Relaxed structures from a DFT study of an adatom of Fe on free-standing monolayer phosphorene

They can include metastable forms and reference structures, such as a clean host or a free molecule. Learned potentials proposed many of the starting structures, and made any amorphous part.

A slab (FeP144, net moment 4 μB), relaxed in HSE06:
145
Lattice="19.7035 0 0 0 27.4992 0 0 0 18" pbc="T T F"
P 1.776 25.854 7.097
P 0.056 27.273 7.062
P 3.45 27.301 7.198
P 4.996 25.719 7.292
P 4.99 2.79 7.446
P 18.084 2.759 7.45
P 8.273 25.636 7.436
P 18.226 25.7 7.373
P 16.459 27.018 7.444
P 6.672 27.144 7.374
P 11.544 2.725 7.496
P 14.82 2.71 7.516
P 1.68 2.752 7.489
P 8.259 2.766 7.462
P 0.034 4.216 7.504
P 3.318 4.227 7.514
P 9.915 4.213 7.518
P 13.186 4.188 7.536
P 16.433 4.209 7.521
P 6.631 4.257 7.502
P 6.509 22.475 7.547
P 11.539 25.578 7.532
P 13.234 26.986 7.537
P 9.934 27.086 7.453
P 1.658 7.311 7.588
P 4.942 7.31 7.586
P 8.233 7.312 7.585
P 11.516 7.31 7.586
P 14.795 7.309 7.592
P 18.077 7.312 7.589
P 0.015 8.779 7.614
P 3.299 8.779 7.613
P 6.586 8.776 7.61
P 9.873 8.78 7.609
P 13.155 8.779 7.614
P 16.434 8.779 7.615
P 8.165 21.013 7.626
P 3.191 22.493 7.597
P 9.819 22.476 7.601
P 14.867 25.498 7.627
P 1.634 11.881 7.666
P 4.916 11.878 7.659
P 8.199 11.874 7.651
P 11.484 11.876 7.652
P 14.772 11.88 7.659
P 18.056 11.882 7.666
P 3.275 13.348 7.683
P 6.558 13.345 7.67
P 9.839 13.343 7.665
P 13.125 13.345 7.671
P 16.412 13.35 7.685
P 19.696 13.351 7.691
P 11.451 16.432 7.683
P 14.748 16.434 7.708
P 18.037 16.447 7.738
P 1.611 16.455 7.733
P 4.89 16.455 7.703
P 8.167 16.455 7.69
P 3.248 17.925 7.734
P 6.527 17.926 7.693
P 9.816 17.913 7.681
P 13.097 17.896 7.691
P 4.844 21.028 7.66
P 11.467 21.011 7.672
P 14.747 20.992 7.743
P 13.116 22.472 7.69
P 16.387 17.906 7.76
P 19.672 17.921 7.77
P 1.542 21.041 7.791
P 18.016 20.966 7.84
P 16.403 22.454 7.843
P 19.591 22.474 8.038
P 0.035 0.391 9.201
P 1.68 25.159 9.176
P 3.377 0.4 9.347
P 4.904 24.97 9.405
P 6.621 0.432 9.469
P 9.893 0.419 9.526
P 16.487 0.361 9.497
P 1.708 1.824 9.529
P 18.114 1.842 9.484
P 4.982 1.901 9.489
P 8.259 1.897 9.518
P 6.492 23.455 9.549
P 3.182 23.606 9.529
P 8.179 24.87 9.534
P 13.187 0.39 9.582
P 14.843 1.844 9.581
P 11.549 1.867 9.557
P 0.025 4.977 9.603
P 3.316 4.982 9.614
P 6.607 4.991 9.608
P 9.888 4.984 9.616
P 13.166 4.978 9.626
P 16.448 4.98 9.617
P 1.667 6.446 9.647
P 18.088 6.448 9.648
P 4.957 6.454 9.648
P 8.249 6.459 9.649
P 11.528 6.452 9.649
P 9.79 23.376 9.643
P 11.441 24.838 9.631
Fe 19.13 25.418 9.565
P 14.805 6.449 9.655
P 0.005 9.562 9.706
P 3.29 9.561 9.704
P 6.574 9.56 9.701
P 9.859 9.564 9.7
P 13.139 9.566 9.704
P 16.423 9.565 9.706
P 1.647 11.029 9.73
P 4.931 11.03 9.725
P 8.213 11.031 9.72
P 11.496 11.036 9.721
P 14.78 11.035 9.726
P 18.065 11.032 9.731
P 9.824 14.146 9.75
P 8.168 20.244 9.723
P 13.069 23.372 9.739
P 3.274 14.142 9.77
P 6.551 14.147 9.755
P 13.104 14.138 9.758
P 16.393 14.137 9.775
P 19.689 14.136 9.782
P 1.627 15.607 9.798
P 4.91 15.617 9.775
P 8.186 15.62 9.763
P 11.465 15.612 9.76
P 14.746 15.604 9.781
P 18.04 15.601 9.802
P 3.278 18.74 9.814
P 13.063 18.705 9.769
P 6.527 18.78 9.76
P 9.794 18.756 9.752
P 1.621 20.19 9.847
P 11.448 20.206 9.756
P 14.71 20.155 9.821
P 4.885 20.251 9.758
P 14.774 24.776 9.764
P 16.337 18.662 9.858
P 19.686 18.703 9.862
P 17.994 20.125 9.89
P 16.154 23.071 9.956
P 0.041 23.126 10.19
P 17.923 23.906 10.938

A slab (FeP144, net moment 4 μB), relaxed in HSE06:
145
Lattice="19.7035 0 0 0 27.4992 0 0 0 18" pbc="T T F"
P 0.049 27.108 7.173
P 16.371 27.107 7.171
P 18.062 2.819 7.307
P 0.038 4.245 7.423
P 16.382 4.246 7.422
P 1.65 2.738 7.464
P 4.927 2.715 7.46
P 8.21 2.717 7.467
P 11.493 2.714 7.46
P 14.77 2.738 7.464
P 3.297 4.198 7.474
P 6.568 4.186 7.482
P 9.852 4.186 7.481
P 13.123 4.197 7.475
P 1.647 7.316 7.513
P 4.928 7.307 7.522
P 8.21 7.302 7.523
P 11.492 7.307 7.522
P 14.773 7.316 7.513
P 18.062 7.323 7.504
P 0.006 8.786 7.529
P 3.29 8.781 7.539
P 6.57 8.774 7.542
P 9.849 8.773 7.542
P 13.129 8.781 7.539
P 16.414 8.786 7.529
P 1.611 25.569 7.456
P 4.934 25.602 7.494
P 8.21 25.611 7.497
P 11.485 25.602 7.495
P 14.808 25.569 7.455
P 18.061 25.74 7.505
P 3.264 27.035 7.457
P 13.156 27.035 7.457
P 6.569 27.084 7.464
P 9.851 27.084 7.464
P 1.642 11.884 7.579
P 4.927 11.88 7.578
P 8.21 11.876 7.577
P 11.493 11.88 7.578
P 14.778 11.884 7.579
P 18.062 11.886 7.58
P 3.286 13.35 7.592
P 6.57 13.347 7.589
P 9.85 13.347 7.589
P 0.001 13.354 7.596
P 13.134 13.35 7.592
P 16.419 13.354 7.596
P 4.931 16.444 7.608
P 11.489 16.445 7.608
P 1.639 16.456 7.627
P 8.21 16.456 7.611
P 14.781 16.456 7.626
P 18.062 16.46 7.637
P 3.29 17.915 7.617
P 6.566 17.922 7.613
P 9.853 17.922 7.614
P 13.13 17.916 7.617
P 4.911 21.042 7.631
P 8.21 21.036 7.613
P 11.509 21.042 7.632
P 3.266 22.507 7.625
P 6.562 22.501 7.598
P 9.858 22.501 7.598
P 13.153 22.507 7.625
P 0 17.929 7.66
P 16.42 17.928 7.659
P 1.629 21.032 7.662
P 14.79 21.032 7.662
P 18.062 20.985 7.69
P 16.46 22.484 7.75
P 19.663 22.484 7.75
P 16.441 0.442 9.228
P 19.682 0.443 9.229
P 18.061 1.921 9.33
P 3.276 0.399 9.522
P 6.567 0.418 9.536
P 9.853 0.418 9.536
P 13.144 0.399 9.521
P 1.643 1.882 9.542
P 4.914 1.873 9.529
P 8.21 1.888 9.539
P 11.506 1.874 9.53
P 14.777 1.881 9.542
P 16.425 4.996 9.523
P 19.698 4.996 9.524
P 3.286 4.991 9.561
P 6.566 4.984 9.569
P 9.854 4.984 9.569
P 13.134 4.991 9.561
P 1.642 6.459 9.576
P 4.929 6.459 9.589
P 8.21 6.451 9.589
P 11.491 6.459 9.59
P 14.778 6.459 9.576
P 18.062 6.469 9.565
P 0 9.57 9.621
P 3.285 9.57 9.627
P 6.568 9.568 9.63
P 9.851 9.568 9.63
P 13.134 9.57 9.627
P 16.419 9.57 9.62
P 1.643 11.039 9.646
P 4.928 11.039 9.647
P 8.21 11.037 9.647
P 11.492 11.039 9.647
P 14.777 11.039 9.646
P 18.062 11.039 9.645
P 6.565 23.38 9.65
P 1.556 24.82 9.601
P 8.21 24.844 9.598
P 14.863 24.82 9.601
P 4.935 24.865 9.595
P 11.485 24.865 9.595
P 0.003 14.149 9.683
P 3.289 14.149 9.677
P 13.131 14.149 9.677
P 16.417 14.149 9.683
P 6.571 14.15 9.673
P 9.849 14.15 9.673
P 1.647 15.618 9.696
P 4.93 15.619 9.683
P 8.21 15.622 9.684
P 11.49 15.619 9.683
P 14.773 15.618 9.696
P 18.062 15.616 9.703
P 0.021 18.717 9.75
P 3.299 18.722 9.696
P 6.57 18.747 9.691
P 9.849 18.746 9.691
P 13.121 18.722 9.697
P 16.399 18.717 9.749
P 1.663 20.191 9.735
P 4.925 20.21 9.704
P 8.21 20.217 9.69
P 11.495 20.21 9.705
P 14.758 20.191 9.735
P 3.273 23.428 9.664
P 9.855 23.379 9.65
P 13.147 23.428 9.665
P 18.062 20.174 9.758
P 0.178 23.097 9.877
P 16.241 23.098 9.877
Fe 18.063 26.042 9.878
P 18.062 23.927 10.829

A slab (FeP144, charge +2, net moment 2 μB), relaxed in HSE06:
145
Lattice="19.7035 0 0 0 27.4992 0 0 0 18" pbc="T T F"
P -0.001 22.371 7.334
P 1.689 20.955 7.442
P 18.014 20.954 7.443
P 1.648 25.644 7.405
P 18.057 25.641 7.407
P -0.001 27.113 7.431
P 1.644 2.738 7.493
P 4.923 2.709 7.507
P 8.209 2.703 7.509
P 11.495 2.704 7.509
P 14.781 2.71 7.506
P 18.061 2.738 7.492
P 0.001 4.208 7.499
P 3.295 4.195 7.5
P 6.569 4.171 7.511
P 9.852 4.167 7.51
P 13.135 4.171 7.51
P 16.409 4.196 7.499
P 1.643 7.296 7.506
P 4.926 7.292 7.507
P 8.209 7.289 7.508
P 11.495 7.289 7.508
P 14.778 7.292 7.507
P 18.062 7.297 7.506
P 0 8.766 7.502
P 3.287 8.763 7.504
P 6.57 8.756 7.507
P 9.852 8.75 7.509
P 13.134 8.756 7.507
P 16.417 8.763 7.504
P 1.643 11.865 7.501
P 4.927 11.867 7.504
P 8.211 11.87 7.506
P 11.493 11.87 7.506
P 14.777 11.867 7.504
P 18.061 11.865 7.502
P 0 13.334 7.499
P 3.285 13.335 7.501
P 6.569 13.334 7.505
P 9.852 13.333 7.505
P 13.135 13.334 7.505
P 16.419 13.335 7.501
P 1.648 16.433 7.488
P 4.935 16.441 7.501
P 14.769 16.44 7.501
P 18.055 16.432 7.489
P 8.211 16.458 7.508
P 11.492 16.457 7.508
P 0 17.896 7.485
P 3.29 17.904 7.495
P 6.567 17.918 7.505
P 9.852 17.921 7.51
P 13.136 17.918 7.505
P 16.413 17.903 7.496
P 4.932 21.046 7.508
P 14.771 21.045 7.511
P 8.21 21.051 7.516
P 11.494 21.051 7.517
P 3.272 22.494 7.504
P 6.569 22.518 7.518
P 9.852 22.515 7.519
P 13.135 22.517 7.519
P 16.43 22.492 7.505
P 4.926 25.626 7.486
P 8.21 25.62 7.508
P 11.494 25.618 7.509
P 14.778 25.623 7.487
P 3.293 27.106 7.487
P 6.572 27.092 7.499
P 9.852 27.085 7.507
P 13.132 27.09 7.498
P 16.412 27.103 7.484
P 0.001 23.172 9.398
P 1.564 24.714 9.436
P 18.138 24.71 9.438
P 0 0.508 9.496
P 1.638 20.187 9.54
P 18.065 20.186 9.541
P 3.278 0.414 9.574
P 6.567 0.408 9.582
P 9.852 0.41 9.588
P 13.138 0.408 9.581
P 16.426 0.414 9.569
P 1.675 1.929 9.579
P 4.927 1.879 9.587
P 8.21 1.875 9.589
P 11.495 1.875 9.588
P 14.778 1.879 9.586
P 18.028 1.928 9.578
P 0.001 5.016 9.581
P 3.284 5.01 9.583
P 6.566 4.999 9.59
P 9.852 4.997 9.589
P 13.138 4.998 9.589
P 16.421 5.009 9.581
P 1.645 6.483 9.588
P 4.93 6.473 9.588
P 8.21 6.461 9.588
P 11.494 6.461 9.588
P 14.775 6.472 9.588
P 18.059 6.482 9.588
P 0 9.582 9.583
P 3.284 9.582 9.585
P 6.567 9.581 9.587
P 9.852 9.581 9.588
P 13.137 9.581 9.587
P 16.42 9.582 9.585
P 4.926 11.049 9.585
P 8.21 11.044 9.586
P 11.494 11.044 9.586
P 14.778 11.049 9.586
P 1.642 11.052 9.584
P 18.062 11.052 9.584
P 0 14.154 9.578
P 3.284 14.155 9.581
P 6.569 14.158 9.585
P 9.852 14.163 9.585
P 13.134 14.158 9.585
P 16.42 14.155 9.581
P 1.642 15.624 9.572
P 4.926 15.623 9.582
P 8.209 15.625 9.586
P 11.494 15.624 9.587
P 14.777 15.623 9.582
P 18.062 15.624 9.573
P 0 18.715 9.562
P 3.287 18.727 9.574
P 6.567 18.746 9.585
P 13.136 18.745 9.586
P 16.416 18.725 9.575
P 9.851 18.752 9.589
P 4.92 20.207 9.583
P 8.207 20.214 9.592
P 11.496 20.213 9.593
P 14.784 20.205 9.585
P 3.288 23.332 9.596
P 6.562 23.341 9.597
P 9.851 23.341 9.6
P 13.141 23.341 9.599
P 16.415 23.329 9.598
P 4.92 24.815 9.571
P 8.208 24.808 9.595
P 11.496 24.808 9.596
P 14.783 24.815 9.573
Fe 19.7 26.056 10.666

A slab (FeP144, charge -1, net moment 3 μB), relaxed in r2SCAN+rVV10:
145
Lattice="19.7268 0 0 0 27.5215 0 0 0 18" pbc="T T F"
P 0.083 27.132 7.255
P 16.355 27.135 7.252
P 18.083 2.761 7.405
P 1.664 2.723 7.544
P 4.931 2.715 7.526
P 8.219 2.718 7.536
P 11.507 2.714 7.526
P 14.774 2.723 7.546
P 0.026 4.205 7.491
P 3.302 4.204 7.529
P 6.574 4.185 7.543
P 9.865 4.185 7.543
P 13.137 4.203 7.529
P 16.413 4.205 7.49
P 1.646 7.309 7.563
P 4.933 7.311 7.571
P 8.22 7.312 7.569
P 11.506 7.311 7.571
P 14.793 7.309 7.563
P 18.083 7.313 7.555
P 0.002 8.779 7.58
P 3.288 8.779 7.587
P 6.577 8.782 7.588
P 9.862 8.783 7.588
P 13.151 8.78 7.587
P 16.437 8.779 7.579
P 1.641 11.894 7.628
P 4.93 11.891 7.627
P 8.22 11.889 7.626
P 11.51 11.891 7.627
P 14.798 11.894 7.628
P 18.083 11.895 7.628
P -0.001 13.365 7.645
P 3.286 13.361 7.643
P 6.575 13.358 7.642
P 9.864 13.358 7.641
P 13.154 13.361 7.643
P 16.44 13.365 7.645
P 1.62 25.576 7.562
P 4.938 25.615 7.599
P 8.219 25.621 7.591
P 11.501 25.616 7.598
P 14.82 25.578 7.559
P 18.081 25.806 7.612
P 3.267 27.047 7.556
P 13.172 27.048 7.555
P 6.576 27.091 7.557
P 9.862 27.092 7.556
P 1.636 16.475 7.688
P 4.932 16.461 7.67
P 8.22 16.468 7.672
P 11.508 16.461 7.67
P 14.803 16.476 7.688
P 18.083 16.482 7.7
P 3.289 17.934 7.682
P 6.574 17.934 7.679
P 9.866 17.934 7.678
P 13.15 17.935 7.681
P -0.001 17.951 7.716
P 16.441 17.951 7.716
P 4.917 21.048 7.7
P 8.22 21.046 7.688
P 11.523 21.048 7.699
P 1.623 21.056 7.735
P 14.817 21.056 7.734
P 3.273 22.517 7.697
P 6.569 22.508 7.677
P 9.871 22.508 7.676
P 13.167 22.517 7.695
P 18.084 21.026 7.758
P 16.478 22.523 7.81
P 19.689 22.524 7.812
P 16.463 0.366 9.35
P 19.702 0.368 9.35
P 18.082 1.85 9.449
P 3.273 0.415 9.624
P 6.574 0.428 9.629
P 9.865 0.428 9.628
P 13.166 0.414 9.623
P 1.636 1.887 9.629
P 4.917 1.879 9.611
P 8.219 1.895 9.622
P 11.522 1.879 9.611
P 14.803 1.886 9.631
P 3.293 4.993 9.626
P 6.574 4.997 9.637
P 9.865 4.997 9.637
P 13.146 4.993 9.626
P 16.446 4.979 9.598
P 19.719 4.979 9.599
P 1.637 6.45 9.638
P 14.802 6.45 9.638
P 8.22 6.463 9.648
P 18.083 6.454 9.63
P 4.932 6.469 9.651
P 11.507 6.469 9.652
P -0.001 9.571 9.683
P 3.286 9.574 9.687
P 6.576 9.577 9.688
P 9.863 9.577 9.688
P 13.153 9.574 9.687
P 16.44 9.571 9.683
P 1.641 11.042 9.707
P 4.93 11.044 9.707
P 8.22 11.047 9.707
P 11.509 11.044 9.707
P 14.798 11.042 9.707
P 18.083 11.041 9.707
P 0.001 14.158 9.749
P 3.288 14.158 9.743
P 6.576 14.157 9.739
P 9.863 14.157 9.739
P 13.151 14.158 9.743
P 16.439 14.158 9.749
P 6.571 23.378 9.745
P 9.87 23.378 9.743
P 1.563 24.816 9.734
P 8.22 24.84 9.698
P 14.879 24.819 9.732
P 4.934 24.858 9.704
P 11.506 24.859 9.703
P 1.645 15.628 9.769
P 4.933 15.627 9.755
P 8.22 15.627 9.754
P 11.507 15.627 9.755
P 14.794 15.628 9.769
P 18.083 15.627 9.78
P 0.014 18.741 9.824
P 3.293 18.739 9.775
P 13.147 18.739 9.775
P 16.425 18.741 9.824
P 6.576 18.752 9.77
P 9.864 18.752 9.77
P 1.658 20.214 9.822
P 4.929 20.218 9.785
P 8.22 20.221 9.774
P 11.511 20.219 9.784
P 14.781 20.215 9.821
P 18.083 20.202 9.847
P 3.274 23.417 9.754
P 13.167 23.419 9.751
Fe 18.086 26.285 9.925
P 0.121 23.14 9.968
P 16.319 23.14 9.966
P 18.083 24.203 10.748

A slab (FeP144, charge -1, net moment 1 μB), relaxed in r2SCAN+rVV10:
145
Lattice="19.7268 0 0 0 27.5215 0 0 0 18" pbc="T T F"
P 16.36 27.15 7.423
P 0.083 27.153 7.419
P 18.083 2.759 7.598
P 1.664 2.718 7.729
P 4.934 2.71 7.702
P 8.221 2.714 7.712
P 11.507 2.709 7.704
P 14.778 2.716 7.732
P 0.028 4.203 7.669
P 3.302 4.194 7.703
P 6.576 4.18 7.716
P 9.865 4.18 7.717
P 13.139 4.192 7.705
P 16.411 4.203 7.668
P 1.648 7.304 7.718
P 4.934 7.307 7.726
P 8.22 7.307 7.725
P 11.506 7.306 7.726
P 14.791 7.303 7.719
P 18.083 7.302 7.716
P 0.002 8.77 7.726
P 3.289 8.776 7.733
P 6.577 8.778 7.734
P 9.862 8.777 7.734
P 13.15 8.775 7.733
P 16.437 8.77 7.727
P 1.612 25.591 7.715
P 8.221 25.62 7.748
P 14.828 25.589 7.718
P 3.269 27.048 7.72
P 13.172 27.047 7.722
P 6.578 27.09 7.725
P 9.863 27.089 7.726
P 1.641 11.888 7.75
P 4.93 11.887 7.751
P 8.219 11.886 7.751
P 11.509 11.887 7.751
P 14.797 11.888 7.75
P 18.083 11.889 7.751
P -0.001 13.359 7.757
P 3.286 13.357 7.757
P 6.575 13.355 7.757
P 9.864 13.355 7.758
P 13.153 13.357 7.757
P 16.44 13.359 7.757
P 1.638 16.475 7.782
P 4.932 16.464 7.772
P 8.219 16.469 7.776
P 11.507 16.464 7.773
P 14.8 16.476 7.782
P 18.083 16.481 7.79
P 3.289 17.937 7.779
P 6.573 17.936 7.781
P 9.865 17.936 7.781
P 13.149 17.938 7.778
P -0.001 17.95 7.798
P 16.44 17.95 7.798
P 18.083 21.048 7.842
P 1.628 21.054 7.816
P 4.919 21.052 7.804
P 8.22 21.051 7.799
P 11.521 21.053 7.805
P 14.811 21.054 7.817
P 3.273 22.52 7.801
P 6.57 22.514 7.798
P 9.87 22.514 7.798
P 13.166 22.521 7.803
P 4.939 25.615 7.753
P 11.502 25.614 7.755
P 16.464 22.535 7.874
P 19.702 22.535 7.874
P 18.086 25.877 8.057
P 16.471 0.386 9.511
P 19.701 0.393 9.506
P 18.083 1.905 9.662
P 3.278 0.405 9.793
P 6.576 0.419 9.8
P 9.864 0.418 9.801
P 13.163 0.405 9.795
P 1.645 1.882 9.813
P 4.92 1.871 9.785
P 8.221 1.887 9.797
P 11.52 1.87 9.787
P 14.799 1.879 9.815
P 3.295 4.999 9.795
P 6.574 5.003 9.806
P 9.866 5.003 9.807
P 13.145 4.998 9.797
P 16.444 4.985 9.772
P 19.723 4.986 9.772
P 1.64 6.457 9.798
P 4.933 6.476 9.811
P 8.22 6.469 9.809
P 11.507 6.476 9.811
P 14.8 6.456 9.799
P 18.083 6.46 9.797
P -0.001 9.579 9.823
P 3.287 9.584 9.827
P 6.576 9.587 9.828
P 9.863 9.586 9.829
P 13.152 9.584 9.828
P 16.44 9.579 9.823
P 18.083 11.049 9.836
P 1.64 11.051 9.835
P 4.93 11.055 9.837
P 8.219 11.057 9.837
P 11.508 11.055 9.837
P 14.798 11.051 9.836
P 4.927 24.836 9.849
P 8.22 24.823 9.85
P -0.001 14.167 9.854
P 3.286 14.167 9.851
P 6.576 14.165 9.851
P 9.863 14.165 9.851
P 13.153 14.167 9.851
P 16.439 14.168 9.854
P 1.643 15.637 9.867
P 4.931 15.634 9.859
P 8.219 15.635 9.86
P 11.507 15.635 9.859
P 14.795 15.637 9.867
P 18.083 15.637 9.875
P 0.007 18.749 9.902
P 3.287 18.744 9.872
P 13.152 18.744 9.872
P 16.432 18.748 9.902
P 6.573 18.752 9.873
P 9.866 18.752 9.873
P 1.652 20.219 9.905
P 4.927 20.219 9.887
P 8.22 20.218 9.882
P 11.512 20.219 9.887
P 14.788 20.219 9.905
P 18.083 20.213 9.931
P 3.256 23.401 9.869
P 6.569 23.359 9.876
P 9.871 23.358 9.877
P 13.184 23.4 9.871
P 1.561 24.827 9.875
P 11.513 24.835 9.851
P 14.878 24.827 9.878
P 0.076 23.192 10.022
P 16.362 23.19 10.022
Fe 18.088 26.534 10.191
P 18.082 24.466 10.581

A slab (FeP144, charge -1, net moment 3 μB), relaxed in r2SCAN+rVV10:
145
Lattice="19.7268 0 0 0 27.5215 0 0 0 18" pbc="T T F"
P 1.622 25.658 7.33
P 18.105 25.658 7.33
P 0 27.141 7.276
P 0 22.417 7.396
P 1.684 21 7.545
P 18.043 21 7.544
P 4.928 25.645 7.482
P 8.22 25.639 7.526
P 11.507 25.639 7.526
P 14.799 25.645 7.482
P 3.277 27.11 7.457
P 6.579 27.113 7.501
P 9.864 27.109 7.523
P 13.148 27.112 7.501
P 16.45 27.11 7.457
P 1.638 2.698 7.561
P 4.918 2.708 7.562
P 8.217 2.716 7.56
P 11.511 2.716 7.561
P 14.809 2.707 7.563
P 18.09 2.698 7.562
P 0 4.168 7.597
P 3.275 4.174 7.593
P 6.563 4.176 7.593
P 9.864 4.185 7.587
P 13.164 4.176 7.594
P 16.452 4.174 7.594
P 1.641 7.292 7.644
P 4.926 7.294 7.643
P 8.216 7.294 7.642
P 11.511 7.294 7.643
P 14.801 7.294 7.643
P 18.087 7.292 7.644
P 0 17.927 7.63
P 3.292 17.928 7.64
P 6.57 17.939 7.649
P 13.156 17.938 7.649
P 16.435 17.927 7.64
P 4.912 21.087 7.618
P 8.211 21.064 7.613
P 11.515 21.064 7.612
P 14.814 21.087 7.618
P 3.258 22.546 7.59
P 6.569 22.538 7.594
P 9.863 22.526 7.586
P 13.157 22.538 7.593
P 16.469 22.546 7.59
P 0 8.762 7.666
P 3.282 8.762 7.664
P 6.571 8.763 7.661
P 9.864 8.76 7.66
P 13.156 8.763 7.661
P 16.445 8.762 7.664
P 1.642 11.879 7.681
P 4.929 11.88 7.681
P 8.219 11.88 7.681
P 11.508 11.88 7.681
P 14.798 11.879 7.681
P 18.085 11.879 7.681
P 0 13.348 7.68
P 3.285 13.347 7.681
P 6.574 13.347 7.682
P 9.863 13.348 7.681
P 13.153 13.347 7.682
P 16.442 13.347 7.681
P 1.646 16.46 7.657
P 4.934 16.46 7.665
P 8.218 16.474 7.667
P 11.508 16.474 7.667
P 14.792 16.46 7.664
P 18.081 16.461 7.657
P 9.863 17.942 7.655
P 0 0.316 9.508
P 0 23.246 9.481
P 1.464 24.873 9.488
P 18.263 24.873 9.488
P 3.269 0.34 9.588
P 16.458 0.339 9.588
P 6.571 0.384 9.603
P 9.863 0.397 9.619
P 13.156 0.384 9.603
P 1.633 1.808 9.642
P 4.904 1.824 9.633
P 14.823 1.823 9.634
P 18.095 1.808 9.642
P 8.211 1.858 9.635
P 11.516 1.858 9.635
P 4.912 24.886 9.596
P 8.214 24.855 9.633
P 11.513 24.855 9.633
P 14.815 24.886 9.596
P 0 4.96 9.714
P 3.283 4.962 9.705
P 6.57 4.966 9.698
P 9.864 4.969 9.692
P 13.157 4.966 9.699
P 16.445 4.962 9.705
P 1.64 6.432 9.73
P 4.924 6.434 9.723
P 8.216 6.435 9.72
P 11.511 6.436 9.72
P 14.803 6.434 9.723
P 18.087 6.432 9.729
P 0 18.787 9.713
P 3.28 18.792 9.72
P 6.566 18.799 9.728
P 9.863 18.798 9.733
P 13.161 18.799 9.728
P 16.446 18.793 9.72
P 1.637 20.261 9.678
P 4.919 20.268 9.714
P 8.214 20.265 9.712
P 11.512 20.265 9.712
P 14.807 20.268 9.713
P 18.09 20.261 9.677
P 6.55 23.404 9.663
P 9.863 23.387 9.659
P 13.177 23.404 9.663
P 3.226 23.474 9.663
P 16.5 23.473 9.663
P 0 9.573 9.77
P 3.285 9.573 9.766
P 6.573 9.573 9.759
P 9.864 9.571 9.756
P 13.154 9.573 9.759
P 16.442 9.573 9.766
P 1.643 11.044 9.775
P 4.929 11.043 9.771
P 8.219 11.041 9.767
P 11.508 11.041 9.767
P 14.798 11.043 9.77
P 18.084 11.044 9.775
P 0 14.185 9.773
P 3.285 14.185 9.772
P 6.576 14.182 9.771
P 9.863 14.187 9.768
P 13.151 14.182 9.771
P 16.442 14.185 9.772
P 1.642 15.656 9.763
P 4.931 15.652 9.764
P 8.218 15.655 9.762
P 11.509 15.655 9.762
P 14.795 15.652 9.763
P 18.084 15.656 9.763
Fe 0 26.05 10.724

A slab (FeP144, charge -1, net moment 5 μB), relaxed in r2SCAN+rVV10:
145
Lattice="19.7268 0 0 0 27.5215 0 0 0 18" pbc="T T F"
P 18.083 2.794 7.416
P 18.083 25.753 7.39
P 0.071 27.153 7.364
P 16.37 27.154 7.364
P 1.657 2.728 7.543
P 14.783 2.728 7.543
P 0.038 4.227 7.484
P 3.306 4.186 7.537
P 13.134 4.186 7.537
P 16.403 4.227 7.484
P 1.65 7.311 7.535
P 4.933 7.3 7.549
P 8.22 7.299 7.55
P 11.507 7.3 7.549
P 14.79 7.311 7.536
P 18.083 7.313 7.526
P 0.005 8.779 7.542
P 16.436 8.779 7.542
P 4.931 2.693 7.556
P 8.22 2.697 7.565
P 11.509 2.694 7.556
P 6.576 4.164 7.551
P 9.865 4.164 7.551
P 3.295 8.777 7.554
P 6.578 8.769 7.559
P 9.863 8.769 7.559
P 13.146 8.777 7.554
P 1.644 11.892 7.592
P 4.933 11.888 7.595
P 8.22 11.886 7.595
P 11.508 11.888 7.595
P 14.796 11.892 7.592
P 18.083 11.894 7.591
P 0.001 13.361 7.618
P 3.289 13.358 7.617
P 6.577 13.356 7.617
P 9.863 13.356 7.617
P 13.151 13.358 7.617
P 16.439 13.362 7.618
P 1.611 25.59 7.64
P 14.83 25.591 7.64
P 3.269 27.044 7.615
P 13.171 27.045 7.615
P 6.573 27.086 7.612
P 9.867 27.086 7.612
P 1.641 16.473 7.678
P 4.937 16.463 7.665
P 8.22 16.472 7.67
P 11.504 16.463 7.665
P 14.799 16.473 7.679
P 18.083 16.476 7.685
P 0 17.944 7.721
P 3.293 17.933 7.691
P 6.575 17.938 7.691
P 9.865 17.938 7.691
P 13.147 17.933 7.692
P 16.44 17.944 7.721
P 4.921 21.052 7.739
P 8.22 21.055 7.731
P 11.519 21.052 7.739
P 3.276 22.518 7.749
P 6.569 22.516 7.731
P 9.871 22.517 7.731
P 13.165 22.518 7.749
P 4.936 25.605 7.658
P 8.22 25.619 7.652
P 11.504 25.605 7.658
P 18.084 21.017 7.794
P 1.631 21.053 7.763
P 14.809 21.053 7.763
P 16.473 22.511 7.866
P 19.694 22.511 7.865
P 16.477 0.482 9.45
P 19.689 0.482 9.45
P 18.084 1.989 9.498
P 3.289 5.009 9.633
P 6.573 5 9.642
P 9.867 5 9.642
P 13.151 5.009 9.633
P 16.445 5.01 9.597
P 19.722 5.01 9.597
P 1.642 6.473 9.628
P 4.935 6.475 9.643
P 8.22 6.464 9.642
P 11.505 6.475 9.643
P 14.798 6.473 9.628
P 18.084 6.481 9.617
P 3.281 0.421 9.683
P 6.573 0.429 9.688
P 9.867 0.429 9.688
P 13.159 0.421 9.684
P 1.659 1.912 9.662
P 4.924 1.892 9.66
P 8.22 1.895 9.669
P 11.516 1.892 9.66
P 14.781 1.912 9.663
P -0.001 9.571 9.652
P 3.288 9.573 9.66
P 6.577 9.571 9.663
P 9.864 9.571 9.663
P 13.152 9.573 9.66
P 16.441 9.571 9.652
P 1.643 11.039 9.676
P 4.933 11.04 9.68
P 8.22 11.039 9.68
P 11.507 11.04 9.68
P 14.798 11.039 9.676
P 18.084 11.039 9.675
P 0.002 14.143 9.731
P 3.291 14.143 9.726
P 6.578 14.144 9.725
P 9.862 14.144 9.725
P 13.15 14.143 9.727
P 16.439 14.143 9.731
P 4.934 15.612 9.748
P 11.506 15.612 9.748
Fe 18.082 26.277 9.659
P 1.647 15.61 9.757
P 8.22 15.614 9.751
P 14.794 15.61 9.758
P 18.084 15.61 9.763
P 0.016 18.713 9.839
P 3.3 18.717 9.797
P 6.577 18.738 9.796
P 9.863 18.738 9.796
P 13.141 18.717 9.798
P 16.424 18.713 9.839
P 1.66 20.184 9.844
P 4.93 20.203 9.822
P 8.22 20.207 9.814
P 11.51 20.203 9.822
P 14.78 20.184 9.844
P 3.284 23.402 9.822
P 6.572 23.375 9.81
P 9.868 23.375 9.81
P 13.157 23.402 9.822
P 1.571 24.798 9.805
P 8.22 24.839 9.768
P 14.87 24.797 9.804
P 4.935 24.856 9.771
P 11.506 24.856 9.771
P 18.084 20.171 9.873
P 0.127 23.124 10.02
P 16.314 23.123 10.02
P 18.083 24.273 10.636
